Relaxed surfaces of Cr2WO6 (P42/mnm)

Miller indices refer to the conventional cell with roughly a = 4.6 Å, c = 8.9 Å. A slab's termination, or an adsorbate's site, needn't be the most stable one. Unless it was free, the lattice is the bulk crystal's, which may come from another functional.

A (110) slab with H2O added as an adsorbate (12 Cr, 2 H, 37 O and 6 W atoms), relaxed in r2SCAN+U with the first 15 atoms held:
57
Lattice="6.4873 0 0 0 8.8923 0 0 0 25.1062" pbc="T T F"
O 6.48 0.004 6.102
O 3.239 2.97 6.831
O 3.234 5.928 6.83
W 6.48 0.003 7.811
W 3.235 4.449 7.846
O 1.251 4.448 7.928
O 5.222 4.449 7.927
O 1.282 1.455 8.02
O 5.187 1.455 8.019
O 1.284 7.443 8.017
O 5.19 7.444 8.021
Cr 3.236 1.604 8.228
Cr 6.479 2.967 8.173
Cr 6.48 5.931 8.173
Cr 3.236 7.294 8.227
O 3.236 0.003 9.318
O 3.236 3.086 9.352
O 3.238 5.812 9.352
O 6.48 0.003 10.007
O 6.481 3.021 10.031
O 6.477 5.877 10.031
W 3.235 0.003 11.303
O 1.975 1.431 11.293
O 4.495 1.429 11.295
Cr 6.48 1.391 11.295
Cr 3.236 2.999 11.315
O 1.918 4.45 11.309
O 4.555 4.449 11.314
W 6.48 4.449 11.296
Cr 3.236 5.899 11.315
O 1.976 7.469 11.293
O 4.496 7.468 11.295
Cr 6.479 7.507 11.295
O 6.481 0.003 12.61
O 6.486 3.022 12.564
O 6.48 5.876 12.564
O 3.228 0.003 13.248
O 3.228 3.062 13.273
O 3.227 5.836 13.273
Cr 3.231 1.559 14.441
Cr 6.478 2.974 14.416
Cr 6.477 5.924 14.416
Cr 3.23 7.339 14.441
O 1.268 1.449 14.592
O 5.193 1.464 14.559
O 1.269 7.447 14.595
O 5.194 7.435 14.556
W 6.467 0.003 14.734
O 1.244 4.45 14.68
W 3.232 4.449 14.739
O 5.223 4.448 14.672
O 3.235 2.985 15.791
O 3.232 5.913 15.79
O 3.258 0.003 15.993
H 4.07 0.005 16.536
O 6.401 0.002 16.477
H 2.477 0.001 16.57

A (110) slab with H2O added as an adsorbate (12 Cr, 2 H, 37 O and 6 W atoms), relaxed in r2SCAN+U with the first 15 atoms held:
57
Lattice="6.4873 0 0 0 8.8923 0 0 0 25.1062" pbc="T T F"
O 6.48 0.004 6.102
O 3.239 2.97 6.831
O 3.234 5.928 6.83
W 6.48 0.003 7.811
W 3.235 4.449 7.846
O 1.251 4.448 7.928
O 5.222 4.449 7.927
O 1.282 1.455 8.02
O 5.187 1.455 8.019
O 1.284 7.443 8.017
O 5.19 7.444 8.021
Cr 3.236 1.604 8.228
Cr 6.479 2.967 8.173
Cr 6.48 5.931 8.173
Cr 3.236 7.294 8.227
O 3.235 0.001 9.324
O 3.233 3.085 9.348
O 3.236 5.814 9.348
O 0 3.03 10.035
O 6.483 5.879 10.033
O 6.484 8.89 10.005
W 3.241 0.004 11.29
O 1.98 1.427 11.299
O 4.496 1.43 11.285
Cr 6.482 1.402 11.281
Cr 3.239 3.001 11.293
O 1.923 4.447 11.309
O 4.554 4.445 11.294
W 6.482 4.475 11.33
Cr 3.241 5.892 11.295
O 1.983 7.469 11.309
O 4.497 7.466 11.296
Cr 6.482 7.505 11.299
O 6.473 0.015 12.596
O 6.48 3.01 12.561
O 6.47 5.848 12.603
O 3.262 5.792 13.242
O 3.262 0.013 13.268
O 3.256 3.074 13.253
Cr 3.253 7.289 14.33
Cr 3.252 1.598 14.381
Cr 0.012 2.967 14.421
Cr 0.024 5.928 14.55
O 1.317 7.469 14.475
O 5.194 7.455 14.539
O 1.294 1.454 14.577
O 5.208 1.451 14.606
O 1.281 4.42 14.658
W 3.271 4.436 14.745
O 5.227 4.432 14.684
W 0.008 8.887 14.711
O 3.247 2.962 15.775
O 3.197 5.931 15.762
O 0.046 8.744 16.449
O 0.204 6.088 16.593
H 1.136 5.901 16.786
H 0.089 7.052 16.805

A (110) slab with H2O added as an adsorbate (12 Cr, 2 H, 37 O and 6 W atoms), relaxed in r2SCAN+U with the first 15 atoms held:
57
Lattice="6.4873 0 0 0 8.8923 0 0 0 25.1062" pbc="T T F"
O 6.48 0.004 6.102
O 3.239 2.97 6.831
O 3.234 5.928 6.83
W 6.48 0.003 7.811
W 3.235 4.449 7.846
O 1.251 4.448 7.928
O 5.222 4.449 7.927
O 1.282 1.455 8.02
O 5.187 1.455 8.019
O 1.284 7.443 8.017
O 5.19 7.444 8.021
Cr 3.236 1.604 8.228
Cr 6.479 2.967 8.173
Cr 6.48 5.931 8.173
Cr 3.236 7.294 8.227
O 3.236 0.003 9.311
O 3.237 3.087 9.354
O 3.24 5.812 9.354
O 6.474 0.003 10.004
O 6.476 3.02 10.032
O 6.472 5.878 10.031
W 3.23 0.003 11.31
O 1.966 1.431 11.278
O 4.496 1.429 11.288
Cr 6.475 1.415 11.259
Cr 3.233 3 11.333
O 1.912 4.449 11.309
O 4.559 4.449 11.33
W 6.48 4.449 11.312
Cr 3.232 5.898 11.333
O 1.966 7.469 11.277
O 4.497 7.468 11.289
Cr 6.473 7.483 11.259
O 6.479 0.003 12.604
O 0.009 3.017 12.563
O 0.004 5.881 12.564
O 3.218 0.003 13.22
O 3.213 3.057 13.28
O 3.209 5.842 13.28
Cr 6.471 2.983 14.424
Cr 6.472 5.915 14.425
Cr 3.232 1.506 14.509
O 5.208 1.459 14.492
Cr 3.234 7.392 14.51
O 5.209 7.44 14.491
W 6.46 0.003 14.558
O 1.248 1.424 14.598
O 1.249 7.474 14.6
O 1.23 4.449 14.698
W 3.222 4.449 14.724
O 5.231 4.45 14.657
O 3.322 0.004 15.824
O 3.246 2.992 15.789
O 3.241 5.906 15.789
H 2.612 0.004 16.476
O 6.289 0.002 16.465
H 5.382 0.004 16.8

A (110) slab with NH3 added as an adsorbate (12 Cr, 3 H, 1 N, 36 O and 6 W atoms), relaxed in r2SCAN+U with the first 15 atoms held:
58
Lattice="6.4873 0 0 0 8.8923 0 0 0 25.1062" pbc="T T F"
O 6.48 0.004 6.102
O 3.239 2.97 6.831
O 3.234 5.928 6.83
W 6.48 0.003 7.811
W 3.235 4.449 7.846
O 1.251 4.448 7.928
O 5.222 4.449 7.927
O 1.282 1.455 8.02
O 5.187 1.455 8.019
O 1.284 7.443 8.017
O 5.19 7.444 8.021
Cr 3.236 1.604 8.228
Cr 6.479 2.967 8.173
Cr 6.48 5.931 8.173
Cr 3.236 7.294 8.227
O 3.235 0.002 9.315
O 3.235 3.086 9.353
O 3.237 5.813 9.353
O 6.48 0.002 10.007
O 6.482 3.023 10.031
O 6.478 5.875 10.03
W 3.235 0.003 11.291
O 1.976 1.43 11.292
O 4.495 1.428 11.292
Cr 6.48 1.388 11.297
Cr 3.236 2.999 11.319
O 1.918 4.449 11.315
O 4.554 4.449 11.317
W 6.48 4.45 11.296
Cr 3.236 5.9 11.319
O 1.977 7.469 11.293
O 4.495 7.468 11.294
Cr 6.478 7.509 11.297
O 6.479 0.002 12.608
O 6.485 3.022 12.563
O 6.48 5.878 12.564
O 3.235 0.002 13.241
O 3.235 3.055 13.282
O 3.232 5.841 13.28
Cr 3.239 1.533 14.438
Cr 6.479 2.974 14.413
Cr 6.481 5.928 14.416
Cr 3.239 7.362 14.432
O 1.271 1.458 14.58
O 5.201 1.462 14.565
O 1.275 7.447 14.593
O 5.203 7.442 14.573
O 1.25 4.45 14.682
W 3.236 4.444 14.743
O 5.223 4.451 14.678
W 6.48 0.005 14.754
O 3.238 2.975 15.793
O 3.233 5.918 15.79
N 3.271 8.866 16.273
O 6.439 0.025 16.489
H 4.205 0.162 16.644
H 2.612 0.632 16.685
H 2.999 7.963 16.67

A (110) slab with NH3 added as an adsorbate (12 Cr, 3 H, 1 N, 36 O and 6 W atoms), relaxed in r2SCAN+U with the first 15 atoms held:
58
Lattice="6.4873 0 0 0 8.8923 0 0 0 25.1062" pbc="T T F"
O 6.48 0.004 6.102
O 3.239 2.97 6.831
O 3.234 5.928 6.83
W 6.48 0.003 7.811
W 3.235 4.449 7.846
O 1.251 4.448 7.928
O 5.222 4.449 7.927
O 1.282 1.455 8.02
O 5.187 1.455 8.019
O 1.284 7.443 8.017
O 5.19 7.444 8.021
Cr 3.236 1.604 8.228
Cr 6.479 2.967 8.173
Cr 6.48 5.931 8.173
Cr 3.236 7.294 8.227
O 3.235 0.001 9.326
O 3.235 3.085 9.347
O 3.237 5.814 9.349
O 6.482 3.031 10.035
O 6.478 5.881 10.031
O 6.48 8.889 10.004
W 3.236 0.002 11.29
O 1.979 1.427 11.296
O 4.493 1.426 11.295
Cr 6.48 1.399 11.281
Cr 3.237 3.001 11.29
O 1.922 4.448 11.302
O 4.551 4.447 11.301
W 6.48 4.483 11.331
Cr 3.237 5.892 11.298
O 1.979 7.467 11.303
O 4.495 7.466 11.302
Cr 6.479 7.505 11.301
O 6.479 0.013 12.6
O 6.481 3.008 12.551
O 6.476 5.848 12.604
O 3.236 3.075 13.248
O 3.238 5.794 13.249
O 3.237 -0.001 13.273
Cr 3.237 7.284 14.35
Cr 3.236 1.593 14.367
Cr 6.478 2.954 14.404
O 1.282 1.453 14.57
O 5.188 1.454 14.573
Cr 6.48 5.92 14.579
O 1.298 7.46 14.553
O 5.177 7.461 14.551
O 1.263 4.412 14.675
W 3.235 4.426 14.74
O 5.208 4.413 14.678
W 6.481 8.888 14.728
O 3.238 2.952 15.776
O 3.232 5.913 15.774
O 6.481 8.855 16.464
N 0.002 6.018 16.658
H 6.464 7.004 16.94
H 5.68 5.546 17.048
H 0.847 5.597 17.031

A (110) slab with NH3 added as an adsorbate (12 Cr, 3 H, 1 N, 36 O and 6 W atoms), relaxed in r2SCAN+U with the first 15 atoms held:
58
Lattice="6.4873 0 0 0 8.8923 0 0 0 25.1062" pbc="T T F"
O 6.48 0.004 6.102
O 3.239 2.97 6.831
O 3.234 5.928 6.83
W 6.48 0.003 7.811
W 3.235 4.449 7.846
O 1.251 4.448 7.928
O 5.222 4.449 7.927
O 1.282 1.455 8.02
O 5.187 1.455 8.019
O 1.284 7.443 8.017
O 5.19 7.444 8.021
Cr 3.236 1.604 8.228
Cr 6.479 2.967 8.173
Cr 6.48 5.931 8.173
Cr 3.236 7.294 8.227
O 3.236 0.003 9.315
O 3.235 3.087 9.353
O 3.238 5.812 9.354
O 6.48 0.004 10.006
O 6.481 3.016 10.033
O 6.477 5.878 10.03
W 3.236 0.003 11.32
O 1.969 1.43 11.288
O 4.502 1.429 11.287
Cr 6.48 1.416 11.257
Cr 3.236 3.002 11.334
O 4.562 4.45 11.317
W 6.48 4.447 11.311
O 1.91 4.45 11.316
Cr 3.236 5.899 11.335
O 1.97 7.47 11.284
O 4.503 7.469 11.286
Cr 6.479 7.478 11.252
O 6.483 3.017 12.566
O 6.477 5.886 12.556
O 6.48 8.883 12.611
O 3.236 0.005 13.226
O 3.237 3.072 13.272
O 3.234 5.842 13.276
Cr 6.479 2.997 14.429
Cr 6.481 5.917 14.413
W 6.48 0.017 14.543
Cr 3.235 1.504 14.532
Cr 3.236 7.41 14.544
O 1.251 1.445 14.563
O 5.219 1.446 14.561
O 1.25 7.459 14.573
O 5.224 7.46 14.578
O 1.232 4.456 14.677
W 3.236 4.457 14.71
O 5.241 4.456 14.676
O 3.241 3.008 15.787
O 3.232 5.9 15.798
N 3.235 0.02 15.904
H 2.416 0.048 16.504
O 6.481 0.042 16.499
H 4.054 0.057 16.504
H 6.443 8.113 16.996

A (110) slab (12 Cr, 36 O and 6 W atoms), relaxed in r2SCAN+U with the first 15 atoms held:
54
Lattice="6.4873 0 0 0 8.8923 0 0 0 25.1062" pbc="T T F"
O 6.48 0.004 6.102
O 3.239 2.97 6.831
O 3.234 5.928 6.83
W 6.48 0.003 7.811
W 3.235 4.449 7.846
O 1.251 4.448 7.928
O 5.222 4.449 7.927
O 1.282 1.455 8.02
O 5.187 1.455 8.019
O 1.284 7.443 8.017
O 5.19 7.444 8.021
Cr 3.236 1.604 8.228
Cr 6.479 2.967 8.173
Cr 6.48 5.931 8.173
Cr 3.236 7.294 8.227
O 3.236 0.003 9.327
O 3.235 3.085 9.349
O 3.237 5.813 9.349
O 6.48 0.003 10.006
O 6.482 3.024 10.032
O 6.478 5.874 10.032
W 3.236 0.003 11.302
O 1.979 1.43 11.301
O 4.493 1.429 11.301
Cr 6.48 1.387 11.302
Cr 3.236 3.001 11.302
O 1.919 4.449 11.303
O 4.554 4.449 11.303
W 6.48 4.449 11.302
Cr 3.236 5.897 11.301
O 1.979 7.469 11.301
O 4.494 7.468 11.301
Cr 6.479 7.511 11.301
O 6.48 0.003 12.597
O 6.482 3.023 12.571
O 6.478 5.875 12.571
O 3.236 0.003 13.276
O 3.235 3.085 13.254
O 3.237 5.814 13.254
Cr 3.236 1.604 14.376
Cr 6.48 2.967 14.431
Cr 6.48 5.931 14.431
Cr 3.236 7.294 14.377
O 1.283 1.454 14.585
O 5.188 1.456 14.587
O 1.285 7.442 14.588
O 5.19 7.443 14.586
O 1.251 4.449 14.677
O 5.222 4.449 14.677
W 6.48 0.003 14.792
W 3.236 4.449 14.757
O 3.239 2.97 15.773
O 3.234 5.928 15.773
O 6.48 0.004 16.501
